Relaxed structures: Fm-3m Li2S(110) on R3m BaTiO3(11-20)

3 cells of Li2S(110) on 3 of BaTiO3(11-20), with [1-1-2] along [0001]; the film is strained by +0.2% and −0.1% in the plane and +0.1% along its normal. The learned potential PET-MAD placed the film on the substrate, for up to three pairs of terminations. DFT then relaxed up to 6 Å on each side of the interface, with the rest of the substrate held and the rest of the film rigid, and the same atoms of each slab alone.

The interface (21 Ba, 54 Li, 63 O, 27 S and 21 Ti atoms), relaxed in r2SCAN+rVV10:
186
Lattice="4.0169 5.6645 0 -7.9878 5.6645 0 0 0 50.4" pbc="T T F"
O -2.026 4.232 6.8
O 1.975 4.232 6.8
O -2.011 9.896 6.8
Ba -4.006 5.642 7.832
Ba -0.004 5.642 7.832
Ba 3.998 5.642 7.832
O -0.041 2.667 7.975
O -4.027 8.331 7.975
O -0.026 8.331 7.975
Ti -1.997 3.031 8.055
Ti 2.004 3.031 8.055
Ti -1.982 8.695 8.055
O -6.03 6.909 9.316
O -2.029 6.909 9.316
O 1.973 6.909 9.316
O -2.031 4.158 9.466
O 1.97 4.158 9.466
O -2.016 9.822 9.466
Ba 0.005 2.823 10.83
O -4.062 5.613 10.777
O -0.061 5.613 10.777
O 3.941 5.613 10.777
Ti -5.93 5.744 10.774
Ti -1.928 5.744 10.774
Ti 2.073 5.744 10.774
Ba -3.982 8.488 10.83
Ba 0.02 8.488 10.83
O -2.033 4.17 12.23
O 1.969 4.17 12.23
O -6.026 7.002 12.195
O -2.025 7.002 12.195
O 1.977 7.002 12.195
O -2.017 9.834 12.23
O -0.06 2.771 13.626
Ti -1.955 2.886 13.626
Ti 2.047 2.886 13.626
Ba -3.989 5.661 13.626
Ba 0.013 5.661 13.626
Ba 4.014 5.661 13.626
O -4.047 8.436 13.626
O -0.045 8.436 13.626
Ti -1.939 8.551 13.626
O -2.033 4.17 15.022
O 1.969 4.17 15.022
O -2.017 9.834 15.022
O -6.026 7.002 15.057
O -2.025 7.002 15.057
O 1.977 7.002 15.057
Ba 0.005 2.829 16.453
O -4.054 5.604 16.453
O -0.053 5.604 16.453
O 3.949 5.604 16.453
Ti -5.949 5.718 16.453
Ti -1.947 5.719 16.453
Ti 2.054 5.719 16.453
Ba -3.981 8.493 16.453
Ba 0.02 8.493 16.453
O -6.026 7.002 17.848
O -2.025 7.002 17.848
O 1.977 7.002 17.848
O -2.033 4.17 17.884
O 1.969 4.17 17.884
O -2.017 9.834 17.884
O -0.06 2.771 19.279
Ti -1.955 2.886 19.279
Ti 2.047 2.886 19.279
Ba -3.989 5.661 19.279
Ba 0.013 5.661 19.279
Ba 4.014 5.661 19.279
O -4.047 8.436 19.279
O -0.045 8.436 19.279
Ti -1.939 8.551 19.279
O 1.97 4.205 20.643
O -2.029 4.181 20.681
O -6.021 7.01 20.74
O -2.036 6.984 20.681
O -2.02 9.79 20.68
O 1.969 7.033 20.751
Ti -1.956 5.692 22.024
Ba 0.055 2.809 22.058
O -4.047 5.566 22.108
O -0.104 5.629 22.114
O 3.943 5.635 22.131
Ti 2.101 5.69 22.135
Ba -3.998 8.497 22.117
Ba -0.011 8.476 22.067
Ti -5.915 5.716 22.21
O 1.957 4.155 23.368
O -2.106 7.045 23.433
O -2.065 4.235 23.54
O 1.993 6.91 23.639
O -5.948 6.965 23.561
O -2.069 9.905 23.628
Ti -1.904 2.875 24.733
O -0.013 2.798 24.789
Ti -1.946 8.282 24.843
O -0.091 8.334 24.803
Ti 2.036 3.167 24.965
Ba -0.099 5.657 24.992
O -4.101 8.549 25.022
Ba -4.008 5.494 25.073
Ba -7.797 5.737 25.103
O 2.089 4.643 25.931
O -2.303 7.037 26.11
O -2.103 3.577 26.35
Li -3.803 8.154 26.95
S -5.577 3.967 27.439
Li -3.316 2.717 27.512
S -6.407 7.787 27.477
Li -0.757 3.716 27.645
Li 1.958 4.561 27.769
Li -1.732 7.191 27.831
S 0.164 5.987 28.013
Li -6.555 5.731 28.421
Li -3.942 4.586 29.525
Li 0.001 1.829 29.643
Li -5.211 8.286 29.622
S -1.951 3.172 29.716
S 3.487 5.047 29.652
S -3.262 6.889 29.676
Li -2.604 9.148 29.688
Li -1.239 5.484 29.822
Li 1.466 6.499 29.811
S 1.413 2.199 31.631
S -5.262 4.091 31.634
Li -3.271 2.698 31.692
Li -0.59 3.621 31.711
Li 2.102 4.55 31.676
Li -7.248 5.504 31.679
Li -4.561 6.437 31.668
Li -1.909 7.385 31.694
S 0.104 5.978 31.769
Li 0.077 1.727 33.697
S -1.92 3.143 33.697
Li -3.917 4.559 33.697
S 3.42 5.031 33.697
Li -1.247 5.503 33.697
Li 1.424 6.447 33.697
S -3.244 6.919 33.697
Li -5.241 8.335 33.697
Li -2.57 9.28 33.697
S 1.412 2.199 35.699
Li -3.255 2.671 35.699
Li -0.585 3.615 35.699
S -5.252 4.087 35.699
Li 2.085 4.559 35.699
Li -7.249 5.503 35.699
S 0.088 5.975 35.699
Li -4.579 6.447 35.699
Li -1.909 7.391 35.699
Li 0.077 1.727 37.701
S -1.92 3.143 37.701
Li -3.917 4.559 37.701
S 3.42 5.031 37.701
Li -1.247 5.503 37.701
Li 1.424 6.447 37.701
S -3.244 6.919 37.701
Li -5.241 8.335 37.701
Li -2.57 9.28 37.701
S 1.412 2.198 39.674
Li -3.257 2.669 39.692
Li -0.582 3.615 39.692
S -5.252 4.087 39.674
Li 2.083 4.557 39.692
Li -7.246 5.503 39.692
S 0.088 5.975 39.674
Li -4.581 6.445 39.692
Li -1.906 7.392 39.692
Li 0.09 1.729 41.678
S -1.921 3.141 41.722
Li -3.937 4.55 41.68
S 3.42 5.029 41.722
Li -1.234 5.505 41.678
Li 1.404 6.439 41.68
S -3.244 6.918 41.722
Li -5.261 8.327 41.68
Li -2.558 9.281 41.678
Li -3.4 2.616 43.581
Li -0.446 3.665 43.583
Li 1.941 4.504 43.581
Li -7.11 5.553 43.583
Li -4.724 6.392 43.581
Li -1.77 7.442 43.583
S 1.411 2.196 43.65
S -5.253 4.084 43.65
S 0.087 5.972 43.65

The strained slab of Fm-3m Li2S(110) alone (54 Li and 27 S atoms), relaxed in r2SCAN+rVV10:
81
Lattice="4.0169 5.6645 0 -7.9878 5.6645 0 0 0 30.24" pbc="T T F"
S 1.405 2.185 7.17
Li -3.406 2.608 7.242
Li -0.454 3.657 7.239
S -5.26 4.074 7.17
Li 1.936 4.496 7.241
Li -7.117 5.545 7.246
S 0.08 5.964 7.17
Li -4.728 6.383 7.235
Li -1.778 7.433 7.239
Li 0.083 1.72 9.139
S -1.927 3.133 9.098
Li -3.94 4.545 9.139
S 3.413 5.021 9.099
Li -1.24 5.496 9.14
Li 1.401 6.432 9.139
S -3.251 6.909 9.097
Li -5.263 8.319 9.138
Li -2.564 9.27 9.139
S 1.404 2.19 11.145
Li -3.266 2.658 11.126
Li -0.593 3.607 11.127
S -5.26 4.077 11.144
Li 2.075 4.546 11.127
Li -7.256 5.495 11.126
S 0.08 5.966 11.144
Li -4.59 6.434 11.128
Li -1.917 7.384 11.126
Li 0.069 1.718 13.117
S -1.928 3.134 13.117
Li -3.925 4.55 13.117
S 3.413 5.023 13.117
Li -1.255 5.495 13.117
Li 1.416 6.439 13.117
S -3.252 6.911 13.117
Li -5.248 8.327 13.117
Li -2.578 9.271 13.117
S 1.404 2.19 15.119
Li -3.263 2.662 15.119
Li -0.593 3.606 15.119
S -5.26 4.078 15.119
Li 2.078 4.55 15.119
Li -7.257 5.495 15.119
S 0.081 5.967 15.119
Li -4.587 6.439 15.119
Li -1.916 7.383 15.119
Li 0.069 1.718 17.121
S -1.928 3.134 17.121
Li -3.925 4.55 17.121
S 3.413 5.023 17.121
Li -1.255 5.495 17.121
Li 1.416 6.439 17.121
S -3.252 6.911 17.121
Li -5.248 8.327 17.121
Li -2.578 9.271 17.121
S 1.404 2.19 19.094
Li -3.265 2.66 19.112
Li -0.59 3.607 19.112
S -5.26 4.078 19.094
Li 2.075 4.548 19.112
Li -7.254 5.495 19.112
S 0.08 5.966 19.094
Li -4.589 6.436 19.112
Li -1.914 7.383 19.112
Li 0.082 1.72 21.098
S -1.928 3.133 21.142
Li -3.945 4.542 21.1
S 3.412 5.021 21.142
Li -1.242 5.497 21.098
Li 1.396 6.43 21.1
S -3.252 6.909 21.142
Li -5.268 8.318 21.1
Li -2.565 9.273 21.098
Li -3.408 2.607 23.001
Li -0.454 3.657 23.003
Li 1.933 4.495 23.001
Li -7.118 5.545 23.003
Li -4.731 6.383 23.001
Li -1.778 7.433 23.003
S 1.403 2.187 23.07
S -5.261 4.075 23.07
S 0.08 5.963 23.07
